Relaxed structures: La2PtPd

In La2PtPd, every Pd atom was replaced by Li, Ni or Au. Each began in the structure of La2PtPd, and the atoms and the lattice relaxed within its symmetry.

La2PtPd (Pmc21), relaxed in PBEsol (VASP):
{"group": "Pmc2_1", "cell": {"a": 4.59, "b": 5.743, "c": 7.384}, "sites": [["La", "2a", 0, 0.1033, 0.0064], ["La", "2b", 0.5, 0.3907, 0.3737], ["Pd", "2a", 0, 0.4056, 0.6465], ["Pt", "2b", 0.5, 0.097, 0.7345]]}

La2PtLi (Pmc21), relaxed in PBEsol (VASP):
{"group": "Pmc2_1", "cell": {"a": 4.591, "b": 6.09, "c": 7.227}, "sites": [["La", "2a", 0, 0.0811, 0.004], ["La", "2b", 0.5, 0.355, 0.3623], ["Li", "2a", 0, 0.3943, 0.6677], ["Pt", "2b", 0.5, 0.1608, 0.7271]]}

La2PtNi (Pmc21), relaxed in PBEsol (VASP):
{"group": "Pmc2_1", "cell": {"a": 4.424, "b": 5.662, "c": 7.379}, "sites": [["La", "2a", 0, 0.1179, 0.0108], ["La", "2b", 0.5, 0.3883, 0.3738], ["Ni", "2a", 0, 0.3918, 0.6455], ["Pt", "2b", 0.5, 0.1114, 0.7311]]}

La2PtAu (Pmc21), relaxed in PBEsol (VASP):
{"group": "Pmc2_1", "cell": {"a": 4.698, "b": 5.802, "c": 7.432}, "sites": [["Au", "2a", 0, 0.4043, 0.6507], ["La", "2a", 0, 0.0996, 0.0027], ["La", "2b", 0.5, 0.3833, 0.3748], ["Pt", "2b", 0.5, 0.099, 0.733]]}

La2PtLi (Pmc21), held on the lattice of La2PtPd, relaxed in r2SCAN (VASP):
{"group": "Pmc2_1", "cell": {"a": 4.647, "b": 5.811, "c": 7.511}, "sites": [["La", "2a", 0, 0.085, 0.0021], ["La", "2b", 0.5, 0.3535, 0.362], ["Li", "2a", 0, 0.392, 0.6706], ["Pt", "2b", 0.5, 0.1601, 0.7264]]}

La2PtLi (Pmc21), held on the lattice of La2PtPd, relaxed in PBEsol (VASP):
{"group": "Pmc2_1", "cell": {"a": 4.59, "b": 5.743, "c": 7.385}, "sites": [["La", "2a", 0, 0.0916, 0.0057], ["La", "2b", 0.5, 0.3552, 0.3621], ["Li", "2a", 0, 0.3901, 0.6652], ["Pt", "2b", 0.5, 0.154, 0.7281]]}
